Relaxed surfaces of TaCsN2 (I-42d)

Miller indices refer to the conventional cell with roughly a = 6.2 Å, c = 8.8 Å. A slab's termination, or an adsorbate's site, needn't be the most stable one. Unless it was free, the lattice is the bulk crystal's, which may come from another functional.

A (112) slab (8 Cs, 16 N and 8 Ta atoms), relaxed in r2SCAN with the first 14 atoms held:
32
Lattice="6.2297 0 0 0 8.7859 0 0 0 28.8392" pbc="T T F"
N 1.742 0.886 12.561
N 4.857 1.311 12.561
Ta 0.034 0 12.711
Ta 3.149 2.196 12.711
Cs 0.034 4.393 12.711
Cs 3.149 6.589 12.711
N 3.008 3.082 14.42
N 6.122 7.9 14.42
N 4.874 5.278 15.675
N 1.759 5.704 15.675
Cs 3.166 0 15.826
Cs 0.051 2.196 15.826
Ta 3.166 4.393 15.826
Ta 0.051 6.589 15.826
Cs 6.13 3.34 7.653
N 3.011 3.084 8.351
N 1.367 5.529 9.406
N 4.652 5.537 9.392
Ta 3.011 4.392 9.612
Ta 6.126 6.629 9.576
Cs 3.106 0.492 9.655
N 3 3.537 11.35
N 6.094 7.479 11.267
N 6.149 7.601 17.44
N 3.044 3.423 17.532
N 1.601 1.114 19.035
Ta 3.063 2.24 19.018
Cs 6.165 4.918 18.973
Ta 6.18 8.753 18.987
N 4.556 1.154 19.053
N 6.18 7.609 20.399
Cs 3.066 7.764 20.973

A (301) slab (12 Cs, 24 N and 12 Ta atoms), relaxed in r2SCAN with the first 19 atoms held:
48
Lattice="6.2126 0 0 -3.1063 13.6107 0 0 0 29.4853" pbc="T T F"
Cs 3.106 6.451 12.474
N -1.553 9.745 12.938
Ta 0 8.601 12.978
N 3.407 2.871 13.231
N 1.553 9.608 13.523
Ta 3.106 10.751 13.483
Cs 0 12.902 13.987
N -0.301 7.172 14.239
Cs 0 1.441 14.491
Ta 3.106 3.592 14.995
N 1.553 4.735 14.954
N 3.407 11.472 15.247
N 4.659 4.598 15.54
Ta 0 5.742 15.499
Cs 3.106 7.892 16.003
N 2.805 2.162 16.255
Cs 0 10.043 16.507
Ta 3.106 12.193 17.011
N 1.553 13.337 16.97
Cs 3.116 8.666 7.76
N -0.066 8.689 8.416
Ta 3.118 4.999 8.931
N 1.644 6.102 8.905
N 4.564 6.101 9.244
Ta 0.037 7.196 9.438
N 2.953 3.741 10.343
Cs -0.001 10.951 10.287
Ta 0.017 0.07 11.033
N 4.72 1.165 11.064
N 0.268 7.807 11.26
N 1.535 1.067 11.51
Ta 3.131 2.203 11.499
Cs -0.004 4.277 11.604
N 2.869 12.262 12.226
N 0.289 6.442 17.303
Ta 3.093 0.735 17.567
N -1.651 13.26 17.653
Cs -0.003 2.51 18.067
N 2.812 10.68 18.171
Cs 3.138 4.674 18.477
N 3.449 1.65 19.145
Ta 0.019 7.136 19.055
N -1.457 8.249 19.12
Ta 3.092 9.322 19.509
N 1.495 8.109 19.595
Cs 2.934 13.071 20.466
N 3.241 10.209 21.093
Cs 0.016 9.956 21.673
